Relaxed structures: Pm-3m ScF3(110) on P31c Si3N4(10-10)

2 cells of ScF3(110) on 1 of Si3N4(10-10), with [1-10] along [0001]; the film is strained by −1.5% and −4.0% in the plane and +1.7% along its normal. The learned potential PET-MAD placed the film on the substrate, for up to three pairs of terminations. DFT then relaxed up to 6 Å on each side of the interface, with the rest of the substrate held and the rest of the film rigid, and the same atoms of each slab alone.

The strained slab of Pm-3m ScF3(110) alone (42 F and 14 Sc atoms), relaxed in r2SCAN+rVV10:
56
Lattice="5.6136 0 0 0 7.7442 0 0 0 33.6" pbc="T T F"
F 5.477 0.446 6.594
F 0.288 4.186 6.587
Sc 0.066 0.318 8.395
Sc 0.113 4.172 8.394
F 5.189 6.113 8.543
F 0.636 2.24 8.646
F 4.186 0.714 9.643
F 4.171 3.774 9.606
F 1.591 7.625 9.643
F 1.576 4.607 9.677
Sc 2.889 0.29 11.114
F 2.53 2.233 11.114
Sc 2.904 4.17 11.113
F 3.312 6.105 11.093
F 1.494 0.298 12.558
F 4.301 0.298 12.558
F 1.494 4.17 12.558
F 4.301 4.17 12.558
Sc 0.09 0.298 14.008
F 0.09 2.235 14.008
Sc 0.09 4.17 14.008
F 0.09 6.107 14.008
F 1.494 0.298 15.458
F 4.301 0.298 15.458
F 1.494 4.17 15.458
F 4.301 4.17 15.458
Sc 2.897 0.298 16.908
F 2.897 2.235 16.908
Sc 2.897 4.17 16.908
F 2.897 6.107 16.908
F 1.494 0.298 18.358
F 4.301 0.298 18.358
F 1.494 4.17 18.358
F 4.301 4.17 18.358
Sc 0.09 0.298 19.808
F 0.09 2.235 19.808
Sc 0.09 4.17 19.808
F 0.09 6.107 19.808
F 1.494 0.298 21.258
F 4.301 0.298 21.258
F 1.494 4.17 21.258
F 4.301 4.17 21.258
Sc 2.91 0.297 22.702
F 2.815 2.234 22.696
Sc 2.91 4.17 22.702
F 2.815 6.106 22.696
F 1.43 0.301 24.119
F 1.43 4.173 24.119
F 4.234 0.301 24.18
F 4.234 4.173 24.18
Sc 0.152 0.301 25.602
Sc 0.152 4.173 25.602
F 5.26 2.237 25.829
F 5.26 6.109 25.829
F 1.319 0.305 27.022
F 1.319 4.177 27.022

The interface (42 F, 48 N, 14 Sc and 36 Si atoms), relaxed in r2SCAN+rVV10:
140
Lattice="5.6136 0 0 0 7.7442 0 0 0 53.76" pbc="T T F"
Si 5.57 0.753 7.02
N 1.598 1.053 7.162
N 2.188 3.832 7.297
N 4.275 1.631 7.492
N 0.08 6.882 7.511
Si 2.639 2.337 7.644
N 2.951 6.314 7.869
Si 1.681 7.311 8.122
Si 2.659 4.718 8.612
Si 4.455 6.425 8.631
Si 4.406 1.581 9.31
N 4.346 4.861 9.307
N 2.893 2.305 9.461
N 0.167 2.429 9.799
N 1.585 7.73 9.792
N 4.462 7.704 9.806
N 1.467 4.974 9.925
Si 5.582 4.106 10.237
Si 1.6 1.611 10.323
Si 1.617 6.413 10.875
Si 4.442 7.4 11.478
N 0.223 6.506 11.897
N 3.018 6.502 11.874
N 1.53 1.687 12.044
N 5.298 3.872 11.969
N 4.337 1.158 12.349
Si 5.612 2.301 12.62
Si 5.612 5.221 13.004
Si 2.806 1.349 13.17
Si 2.806 6.173 13.554
N 1.53 5.03 13.824
N 4.337 5.559 14.129
N 2.491 0 14.205
N 3.025 2.628 14.327
N 0.218 2.664 14.306
Si 1.64 3.558 14.741
Si 4.447 2.557 15.319
Si 2.806 0.222 15.891
Si 4.447 5.501 15.862
N 4.337 1.028 16.135
N 1.644 3.872 16.44
N 4.45 3.872 16.44
N 3.025 6.324 16.419
N 0.218 6.324 16.461
N 1.53 1.028 16.745
Si 5.612 0.222 16.99
Si 1.64 5.501 17.018
Si 1.64 2.557 17.561
Si 4.447 3.558 18.14
N 0.218 2.628 18.553
N 3.025 2.664 18.574
N 5.298 0 18.676
N 1.53 5.559 18.751
N 4.337 5.03 19.056
Si 5.612 6.173 19.327
Si 5.612 1.349 19.711
Si 2.806 5.221 19.876
Si 2.806 2.301 20.26
N 1.53 1.158 20.531
N 4.369 1.738 20.865
N 2.493 3.878 20.922
N 0.206 6.504 21.008
N 3.027 6.501 21.004
Si 1.629 7.406 21.405
Si 4.425 6.42 22.021
Si 4.407 1.655 22.614
Si 2.771 4.088 22.629
N 4.261 4.951 22.962
N 4.399 0.011 23.103
N 2.943 2.433 23.091
N 1.606 7.72 23.067
N 1.529 4.827 23.544
Si 1.576 1.591 23.627
N 0.037 2.402 23.576
Si 5.492 4.558 24.198
Si 1.611 6.405 24.213
Si 4.456 7.246 24.746
N 0.107 6.213 24.966
N 2.879 6.777 25.301
N 1.541 1.524 25.363
Si 5.566 2.206 25.563
N 5.092 3.811 25.726
N 4.409 0.911 25.857
Si 2.704 0.565 26.044
F 0.375 2.181 27.412
F 2.506 0.349 27.624
Sc 4.81 4.29 27.801
F 4.926 6.393 27.793
Sc 4.735 0.66 28.181
F 3.796 2.523 28.224
F 0.611 4.265 29.215
F 3.371 4.785 29.254
F 0.622 0.685 29.44
F 3.683 0.21 29.779
F 2.194 2.512 30.705
Sc 2.033 4.461 30.737
F 1.676 6.374 30.775
Sc 2.029 0.556 30.86
F 0.615 0.59 32.256
F 3.421 0.59 32.256
F 0.615 4.462 32.256
F 3.421 4.462 32.256
Sc 4.825 0.59 33.706
F 4.825 2.526 33.706
Sc 4.825 4.462 33.706
F 4.825 6.398 33.706
F 0.615 0.59 35.156
F 3.421 0.59 35.156
F 0.615 4.462 35.156
F 3.421 4.462 35.156
Sc 2.018 0.59 36.605
F 2.018 2.526 36.605
Sc 2.018 4.462 36.605
F 2.018 6.398 36.605
F 0.615 0.59 38.055
F 3.421 0.59 38.055
F 0.615 4.462 38.055
F 3.421 4.462 38.055
Sc 4.825 0.59 39.505
F 4.825 2.526 39.505
Sc 4.825 4.462 39.505
F 4.825 6.398 39.505
F 0.615 0.59 40.955
F 3.421 0.59 40.955
F 0.615 4.462 40.955
F 3.421 4.462 40.955
Sc 2.03 0.589 42.4
F 1.936 2.525 42.393
Sc 2.03 4.461 42.4
F 1.936 6.397 42.393
F 0.551 0.593 43.816
F 0.551 4.465 43.816
F 3.355 0.592 43.877
F 3.355 4.464 43.877
Sc 4.887 0.593 45.3
Sc 4.887 4.465 45.3
F 4.38 2.529 45.527
F 4.38 6.401 45.527
F 0.439 0.596 46.72
F 0.439 4.468 46.72
